Relaxed structures from a DFT study of Al on Si's site next to a vacancy of O in SiO2 (P3221)

They can include metastable forms, forms that only their symmetry keeps from distorting, and reference structures, such as a clean host or a free molecule. Many lattices were held, and may come from another functional. Learned potentials proposed many of the starting structures, and made any amorphous part.

A supercell with the defect (1 Al, 95 O and 47 Si atoms, net moment 1 μB), relaxed in HSE06:
143
Lattice="-12.2981 4.2602 0 -2.4596 -12.7805 0 7.3788 4.2602 10.8321" pbc="T T T"
Si -6.065 -10.531 0.003
Si -8.472 -6.283 0.008
Si -10.993 -1.993 0.012
Si -6.076 -2.005 0.009
Si -1.169 -1.991 0.008
Si -8.532 2.231 0.029
Al -13.394 -6.217 0.068
O -11.777 -6.148 0.52
O -6.993 -6.02 0.592
O -2.132 -6.027 0.599
O -11.997 2.505 0.623
O -4.614 -10.311 0.653
O -4.624 -1.76 0.657
O -9.546 -1.726 0.665
O -7.086 2.494 0.672
O -2.175 -11.147 1.177
O -9.375 -6.829 1.231
O -4.566 -6.758 1.183
O -11.997 -2.514 1.166
O -7.089 -2.494 1.166
O -2.162 -2.463 1.188
O -9.555 1.73 1.166
O -4.621 1.753 1.155
Si -3.607 -10.839 1.809
Si -10.882 -6.593 1.767
Si -6.036 -6.519 1.794
Si -1.165 -6.527 1.787
Si -3.628 -2.256 1.824
Si -8.54 -2.243 1.816
Si -11.012 2.004 1.8
Si -6.061 2.003 1.82
O -11.452 -7.949 2.434
O -6.57 -7.895 2.434
O -1.71 -7.907 2.418
O 0.745 -3.627 2.442
O -9.059 -3.624 2.456
O -4.135 -3.649 2.45
O -6.58 0.624 2.467
O -1.729 0.59 2.47
O -10.886 -5.454 2.918
O -1.116 -5.406 2.946
O 1.368 -1.127 2.945
O -3.538 -9.699 2.964
O -6.005 -5.401 2.96
O -3.589 -1.161 3.007
O -8.464 -1.123 2.973
O -5.976 3.126 2.972
Si -7.495 -8.511 3.604
Si -2.624 -8.538 3.596
Si -10.005 -4.288 3.581
Si -5.068 -4.267 3.613
Si -0.176 -4.273 3.597
Si -7.523 0.009 3.622
Si -2.643 -0.021 3.64
Si -9.982 4.273 3.577
O -11.005 -3.184 4.202
O 1.39 1.171 4.204
O -8.424 -7.373 4.262
O -3.564 -7.41 4.269
O -6 -3.131 4.274
O -1.109 -3.149 4.271
O -3.574 1.12 4.288
O -8.449 1.158 4.265
O 0.775 -4.918 4.728
O -1.665 -9.127 4.755
O -9.074 -4.881 4.762
O -4.132 -4.897 4.767
O -6.595 -0.626 4.776
O -1.701 -0.646 4.794
O -9.092 3.657 4.769
O -4.089 3.65 4.756
Si -8.539 -6.252 5.413
Si -3.627 -6.279 5.418
Si 1.276 -6.314 5.353
Si -6.076 -2.002 5.424
Si -1.167 -2.025 5.427
Si -8.532 2.295 5.407
Si -3.615 2.263 5.424
Si 1.313 2.266 5.386
O -9.535 -1.864 5.933
O 2.763 2.501 6.044
O -7.074 2.609 6.015
O -7.097 -5.979 6.084
O -2.172 -6.039 6.065
O -4.62 -1.754 6.065
O 0.294 -1.786 6.056
O -2.16 2.47 6.077
O 0.31 1.757 6.546
O 0.299 -6.771 6.553
O -4.64 -6.729 6.597
O -7.075 -2.488 6.599
O -2.169 -2.527 6.594
O 2.776 -2.475 6.577
O -4.638 1.807 6.581
O -7.083 6.014 6.567
Si -6.097 -6.487 7.239
Si -1.146 -6.521 7.214
Si -8.571 -2.256 7.16
Si 1.315 -2.256 7.215
Si -3.612 -2.215 7.232
Si -1.131 1.993 7.223
Si 3.76 2.003 7.21
Si -6.107 2.058 7.184
O -6.705 0.681 7.74
O -1.652 -7.895 7.88
O -9.045 -3.622 7.87
O -4.172 -3.561 7.933
O 0.82 -3.644 7.864
O -1.608 0.621 7.914
O 3.239 0.631 7.867
O -4.153 4.923 7.901
O 3.695 -5.321 8.236
O -6.027 -5.352 8.406
O -1.065 -5.391 8.362
O -3.522 -1.085 8.365
O 1.364 -1.128 8.366
O -6.025 3.14 8.379
O -1.065 3.132 8.365
O 3.837 3.13 8.363
Si -7.58 -0.008 8.91
Si 2.308 -8.514 9.016
Si -0.119 -4.264 9.018
Si 2.31 -0.004 9.024
Si -5.092 4.268 9.043
Si -0.133 4.262 9.029
Si -5.056 -4.258 9.074
Si -2.568 0.007 9.059
O 1.366 -7.386 9.667
O 3.831 -3.158 9.676
O -1.057 -3.122 9.658
O 1.38 1.132 9.686
O -3.505 1.152 9.688
O -6.038 5.392 9.698
O -1.074 5.401 9.676
O -6.579 -0.758 9.886
O -4.137 -4.894 10.224
O 0.799 -4.889 10.186
O -1.668 -0.649 10.225
O 3.25 -0.645 10.167
O -4.153 3.637 10.193
O 0.789 3.636 10.193
O 5.709 3.644 10.171
Si 3.781 -2.022 10.813
